Relaxed surfaces of CuInPb2 (P4/nmm)

Miller indices refer to the conventional cell with roughly a = 3.5 Å, c = 15.9 Å. A slab's termination, or an adsorbate's site, needn't be the most stable one. Unless it was free, the lattice is the bulk crystal's, which may come from another functional.

A (001) slab (2 Cu, 2 In and 4 Pb atoms), relaxed in r2SCAN with the first 4 atoms held:
8
Lattice="3.4575 0 0 0 3.4575 0 0 0 28.5301" pbc="T T F"
Cu 2.593 0.864 11.688
Cu 0.864 2.593 11.688
In 2.593 2.593 13.837
Pb 0.864 0.864 16.166
Pb 2.593 2.593 7.349
In 0.864 0.864 9.55
Pb 2.593 2.593 18.931
Pb 0.864 0.864 21.326

A (001) slab (2 Cu, 2 In and 4 Pb atoms), relaxed in r2SCAN:
8
Lattice="3.4575 0 0 0 3.4575 0 0 0 28.5921" pbc="T T F"
Pb 0.864 0.864 7.298
Pb 2.593 2.593 9.728
In 0.864 0.864 12.147
Cu 2.593 0.864 14.296
Cu 0.864 2.593 14.296
In 2.593 2.593 16.445
Pb 0.864 0.864 18.864
Pb 2.593 2.593 21.294

A (001) slab with H added as an adsorbate (8 Cu, 1 H, 8 In and 16 Pb atoms), relaxed in r2SCAN with the first 20 atoms held:
33
Lattice="6.915 0 0 0 6.915 0 0 0 28.5301" pbc="T T F"
Pb 2.593 2.593 6.099
Pb 6.051 2.593 6.099
Pb 2.593 6.051 6.099
Pb 6.051 6.051 6.099
In 0.864 0.864 8.3
In 4.322 0.864 8.3
In 0.864 4.322 8.3
In 4.322 4.322 8.3
Cu 2.593 0.864 10.438
Cu 6.051 0.864 10.438
Cu 0.864 2.593 10.438
Cu 4.322 2.593 10.438
Cu 2.593 4.322 10.438
Cu 6.051 4.322 10.438
Cu 0.864 6.051 10.438
Cu 4.322 6.051 10.438
In 2.593 2.593 12.587
In 6.051 2.593 12.587
In 2.593 6.051 12.587
In 6.051 6.051 12.587
Pb 0.807 0.807 14.776
Pb 4.266 0.769 14.829
Pb 0.769 4.266 14.829
Pb 4.255 4.255 14.759
Pb 5.96 5.96 17.401
Pb 2.767 2.767 17.513
Pb 6.246 2.41 17.769
Pb 2.41 6.246 17.769
Pb 4.389 4.389 19.904
Pb 0.228 0.228 20.24
Pb 3.772 1.127 20.172
Pb 1.127 3.772 20.172
H 1.706 1.706 20.823

A (001) slab with H added as an adsorbate (8 Cu, 1 H, 8 In and 16 Pb atoms), relaxed in r2SCAN with the first 20 atoms held:
33
Lattice="6.915 0 0 0 6.915 0 0 0 28.5301" pbc="T T F"
Pb 2.593 2.593 6.099
Pb 6.051 2.593 6.099
Pb 2.593 6.051 6.099
Pb 6.051 6.051 6.099
In 0.864 0.864 8.3
In 4.322 0.864 8.3
In 0.864 4.322 8.3
In 4.322 4.322 8.3
Cu 2.593 0.864 10.438
Cu 6.051 0.864 10.438
Cu 0.864 2.593 10.438
Cu 4.322 2.593 10.438
Cu 2.593 4.322 10.438
Cu 6.051 4.322 10.438
Cu 0.864 6.051 10.438
Cu 4.322 6.051 10.438
In 2.593 2.593 12.587
In 6.051 2.593 12.587
In 2.593 6.051 12.587
In 6.051 6.051 12.587
Pb 0.86 0.864 14.773
Pb 4.326 0.864 14.773
Pb 0.87 4.322 14.8
Pb 4.316 4.322 14.8
Pb 6.051 2.671 17.52
Pb 6.051 5.973 17.52
Pb 2.593 2.546 17.701
Pb 2.593 6.098 17.701
Pb 0.864 4.322 19.942
Pb 4.322 4.322 19.942
Pb 0.865 0.864 20.105
Pb 4.322 0.864 20.105
H 2.593 0.864 21.214
